Relaxed surfaces of Ag2ZnSiSe4 (I-4)

Miller indices refer to the conventional cell with roughly a = 6.0 Å, c = 11.0 Å. A slab's termination, or an adsorbate's site, needn't be the most stable one. Unless it was free, the lattice is the bulk crystal's, which may come from another functional.

A (101) slab (6 Ag, 12 Se, 3 Si and 3 Zn atoms), relaxed in r2SCAN with the first 10 atoms held:
24
Lattice="5.9805 0 0 -2.9903 6.1683 0 0 0 29.2037" pbc="T T F"
Ag 0 5.628 11.542
Se -1.582 3.649 12.431
Zn 0 1.819 12.85
Se 1.737 5.999 13.556
Si 2.99 4.179 14.158
Se 1.582 2.434 14.623
Ag 2.99 0.37 15.465
Se -1.737 4.634 16.02
Ag 0 2.729 16.773
Se 4.399 0.75 17.662
Se 1.469 0.234 7.289
Se -1.206 2.503 8.103
Zn -0.265 4.701 8.342
Si 0.077 0.807 8.924
Se 1.726 5.184 9.586
Ag 3.202 3.031 10.063
Se 1.268 1.375 10.839
Zn 2.991 5.086 18.024
Se 1.755 3.071 18.792
Si 3.027 1.262 19.422
Se -1.281 5.554 19.788
Ag -0.274 3.154 20.338
Ag -0.141 0.393 21.067
Se 3.838 1.776 21.498

A (101) slab (12 Ag, 24 Se, 6 Si and 6 Zn atoms), relaxed in r2SCAN with the first 22 atoms held:
48
Lattice="6.8549 0 0 -1.6372 10.763 0 0 0 30.0924" pbc="T T F"
Se 3.29 3.658 11.678
Se -0.956 9.04 11.678
Ag 0.819 2.926 12.431
Ag 3.427 8.308 12.431
Se -0.273 5.213 13.319
Se 2.336 10.595 13.319
Zn 4.246 4.588 13.738
Zn 0 9.969 13.738
Se 0.395 1.202 14.445
Se 3.003 6.583 14.445
Si 5.065 0.868 15.046
Si 0.819 6.249 15.046
Se 4.109 2.897 15.512
Se -0.137 8.278 15.512
Ag 1.637 2.529 16.354
Ag 4.246 7.911 16.354
Se 0.681 4.923 16.909
Se 3.29 10.305 16.909
Ag 5.065 4.191 17.662
Ag 0.819 9.573 17.662
Se 1.364 1.096 18.55
Se 3.973 6.478 18.55
Se 4.928 9.395 8.036
Se 2.117 4.334 8.056
Ag 3.087 2.105 8.485
Se 5.414 5.455 8.961
Se 1.304 10.476 9.043
Zn 0.103 3.637 9.212
Zn 3.056 8.769 9.256
Si -0.879 10.31 9.79
Si 3.363 5.048 9.867
Se -0.237 1.586 10.358
Se 2.253 6.959 10.48
Ag 4.035 1.176 11.066
Ag -0.372 6.535 11.079
Zn 5.909 0.453 19.035
Zn 1.698 5.794 19.093
Se 4.656 2.452 19.622
Se 0.348 7.795 19.601
Si 2.467 2.169 20.314
Si 5.046 7.385 20.381
Se 3.943 9.433 20.676
Se 1.599 4.183 20.871
Ag 5.844 4.265 21.057
Ag 1.332 9.558 21.162
Ag -1.18 10.676 21.926
Se 2.6 1.082 22.314
Se 4.902 6.312 22.262

A (001) slab (6 Ag, 12 Se, 3 Si and 3 Zn atoms), relaxed in r2SCAN with the first 10 atoms held:
24
Lattice="5.9805 0 0 0 5.9805 0 0 0 30.585" pbc="T T F"
Zn 0 0 12.595
Ag 2.99 2.99 12.595
Se 1.253 1.582 13.992
Se 4.727 4.399 13.992
Ag 2.99 0 15.293
Si 0 2.99 15.293
Se 4.572 1.737 16.593
Se 1.409 4.244 16.593
Ag 0 0 17.99
Zn 2.99 2.99 17.99
Ag 0 0 8.422
Se 1.957 1.511 8.584
Se 4.024 4.47 8.584
Ag 0 2.99 9.68
Si 2.99 0 9.914
Se 4.411 1.265 11.274
Se 1.57 4.715 11.274
Se 1.715 1.375 19.502
Se 4.266 4.606 19.502
Si 2.99 0 20.859
Ag 0 2.99 20.907
Zn 0 0 21.086
Se 4.312 1.245 22.221
Se 1.669 4.736 22.221

A (121) slab (8 Ag, 16 Se, 4 Si and 4 Zn atoms), relaxed in r2SCAN with the first 13 atoms held:
32
Lattice="6.8549 0 0 0.9717 10.8434 0 0 0 24.5009" pbc="T T F"
Se 7.554 8.529 10.745
Zn 5.218 7.779 10.811
Se 5.899 1.829 11.154
Ag 3.427 0.825 11.46
Se 5.08 5.442 11.548
Ag 2.609 4.714 12.109
Se 3.975 9.186 12.392
Si 1.79 8.603 12.758
Se 2.336 2.399 13.341
Zn 6.855 1.649 13.407
Se 1.653 6.543 13.75
Ag 6.036 5.539 14.056
Se 7.689 10.156 14.144
Se 6.288 10.82 6.864
Se 4.91 3.802 8.164
Si 4.784 10.065 8.194
Se 4.54 7.848 8.42
Se 2.158 0.519 9.039
Zn 2.942 2.787 8.971
Ag 7.191 10.759 9.287
Ag 2.375 6.904 9.551
Se 1.345 4.457 9.695
Si 5.987 3.889 10.122
Ag 5.19 9.36 14.93
Se 5.684 3.035 15.015
Si 3.49 2.454 15.381
Zn 3.403 6.018 15.457
Ag 2.659 10.446 15.755
Se 5.339 7.056 16.198
Ag 7.091 5.058 16.542
Se 3.718 0.593 16.658
Se 2.641 4.118 16.742
